Relaxed point defects in AlNi2Si3 (Pn-3m)

Each is one defect in a periodic cell, named by the atoms that it adds and removes. Nearby atoms may have rearranged, and its site needn't be the most stable one. Unless it was free, the lattice is the bulk crystal's, which may come from another functional.

One interstitial H atom (Al8HNi16Si24), relaxed in r2SCAN with the lattice free:
49
Lattice="5.4422 5.4379 5.3976 -5.4373 5.4366 -5.4013 -5.4385 5.4331 5.3988" pbc="T T T"
Ni -5.444 8.117 -2.695
Si -4.068 4.071 -1.352
Si -4.066 6.776 -1.354
Si -9.497 9.499 -1.354
Al -6.788 9.502 -1.357
Ni -5.417 5.422 0.014
Ni 0 5.417 0.012
Ni -8.141 8.16 0.01
Ni -2.705 8.159 -0.026
Si 1.312 4.01 1.34
Si -1.359 4.052 1.348
Al -4.039 6.792 1.343
Si -1.367 6.793 1.344
Si -6.7 6.861 1.315
Al 1.287 6.851 1.33
Si -9.514 9.515 1.345
Si -6.777 9.521 1.345
Si -4.062 9.504 1.343
Si -1.347 9.507 1.34
Al -9.514 12.202 1.343
Si -6.775 12.207 1.346
Al -4.054 12.21 1.338
Si -1.349 12.213 1.341
Si -4.055 4.053 1.352
Ni -2.705 5.423 2.692
Ni -5.406 8.155 2.701
Ni -0.004 8.162 2.708
Ni -8.144 10.858 2.692
Ni -2.704 10.857 2.705
Ni -5.397 13.549 2.71
Si 1.369 4.061 4.026
Si -6.786 6.78 4.024
Si -4.063 6.781 4.046
Si -1.352 6.784 4.045
Si 1.37 6.788 4.031
Al -6.786 9.5 4.045
Si -6.782 12.21 4.047
Si -4.065 9.504 4.055
Al -1.351 9.507 4.063
Si -4.059 12.213 4.061
Si -1.348 12.218 4.051
Ni 0.024 5.425 5.38
Ni -2.709 8.134 5.41
Ni 2.734 8.133 5.381
H -2.684 11.148 6.582
Si -1.278 9.421 6.742
Ni -2.713 10.849 8.036
Al -1.345 9.501 9.42
Ni 0.003 10.86 10.776
